Relaxed surfaces of PbPd3Sn5 (P4/nmm)

Miller indices refer to the conventional cell with roughly a = 4.6 Å, c = 19.7 Å. A slab's termination, or an adsorbate's site, needn't be the most stable one. Unless it was free, the lattice is the bulk crystal's, which may come from another functional.

A (001) slab with H added as an adsorbate (HPb4Pd12Sn20), relaxed in r2SCAN with the first 28 atoms held:
37
Lattice="4.6216 4.6216 0 -4.6216 4.6216 0 0 0 32.0778" pbc="T T F"
Pb 0 0 6.047
Pb -2.311 2.311 6.047
Pb 2.311 2.311 6.047
Pb 0 4.622 6.047
Pd 0 2.311 7.916
Pd 0 6.932 7.916
Sn 0 0 9.34
Sn -2.311 2.311 9.34
Sn 2.311 2.311 9.34
Sn 0 4.622 9.34
Pd -2.311 4.622 10.965
Pd 2.311 4.622 10.965
Sn 0 0 12.533
Sn -2.311 2.311 12.533
Sn 2.311 2.311 12.533
Sn 0 4.622 12.533
Pd 0 2.311 14.128
Pd 0 6.932 14.128
Sn 0 0 15.732
Sn -2.311 2.311 15.732
Sn 2.311 2.311 15.732
Sn 0 4.622 15.732
Pd -2.311 4.622 17.336
Pd 2.311 4.622 17.336
Sn 0 0 18.931
Sn -2.311 2.311 18.931
Sn 2.311 2.311 18.931
Sn 0 4.622 18.931
Pd 0.017 2.304 20.506
Pd -0.017 6.926 20.506
Sn -0.012 4.584 22.105
Sn -2.311 6.814 22.098
Sn 2.311 6.83 22.111
Sn 0.012 9.206 22.105
Pd -2.311 4.508 23.376
Pd 2.311 4.473 23.38
H 2.311 2.92 24.054

A (001) slab with H added as an adsorbate (HPb4Pd12Sn20), relaxed in r2SCAN with the first 28 atoms held:
37
Lattice="4.6216 4.6216 0 -4.6216 4.6216 0 0 0 32.0778" pbc="T T F"
Pb 0 0 6.047
Pb -2.311 2.311 6.047
Pb 2.311 2.311 6.047
Pb 0 4.622 6.047
Pd 0 2.311 7.916
Pd 0 6.932 7.916
Sn 0 0 9.34
Sn -2.311 2.311 9.34
Sn 2.311 2.311 9.34
Sn 0 4.622 9.34
Pd -2.311 4.622 10.965
Pd 2.311 4.622 10.965
Sn 0 0 12.533
Sn -2.311 2.311 12.533
Sn 2.311 2.311 12.533
Sn 0 4.622 12.533
Pd 0 2.311 14.128
Pd 0 6.932 14.128
Sn 0 0 15.732
Sn -2.311 2.311 15.732
Sn 2.311 2.311 15.732
Sn 0 4.622 15.732
Pd -2.311 4.622 17.336
Pd 2.311 4.622 17.336
Sn 0 0 18.931
Sn -2.311 2.311 18.931
Sn 2.311 2.311 18.931
Sn 0 4.622 18.931
Pd -0.024 2.311 20.527
Pd 0.025 6.932 20.527
Sn 2.311 2.311 21.975
Sn 0 0 22.127
Sn 0 4.622 22.127
Sn -2.311 2.311 22.249
Pd 2.311 4.479 23.419
Pd -2.31 4.764 23.419
H 2.311 2.311 23.918

A (001) slab with CO added as an adsorbate (COPb4Pd12Sn20), relaxed in r2SCAN with the first 28 atoms held:
38
Lattice="4.6216 4.6216 0 -4.6216 4.6216 0 0 0 32.0778" pbc="T T F"
Pb 0 0 6.047
Pb -2.311 2.311 6.047
Pb 2.311 2.311 6.047
Pb 0 4.622 6.047
Pd 0 2.311 7.916
Pd 0 6.932 7.916
Sn 0 0 9.34
Sn -2.311 2.311 9.34
Sn 2.311 2.311 9.34
Sn 0 4.622 9.34
Pd -2.311 4.622 10.965
Pd 2.311 4.622 10.965
Sn 0 0 12.533
Sn -2.311 2.311 12.533
Sn 2.311 2.311 12.533
Sn 0 4.622 12.533
Pd 0 2.311 14.128
Pd 0 6.932 14.128
Sn 0 0 15.732
Sn -2.311 2.311 15.732
Sn 2.311 2.311 15.732
Sn 0 4.622 15.732
Pd -2.311 4.622 17.336
Pd 2.311 4.622 17.336
Sn 0 0 18.931
Sn -2.311 2.311 18.931
Sn 2.311 2.311 18.931
Sn 0 4.622 18.931
Pd 0 2.311 20.457
Pd 0 6.932 20.458
Sn 2.311 2.352 22.085
Sn 0.046 4.621 22.087
Sn 4.58 4.622 22.085
Sn 2.312 6.887 22.087
Pd -2.309 4.62 23.258
Pd 2.315 4.618 23.547
C 2.352 4.584 25.51
O 2.386 4.554 26.648
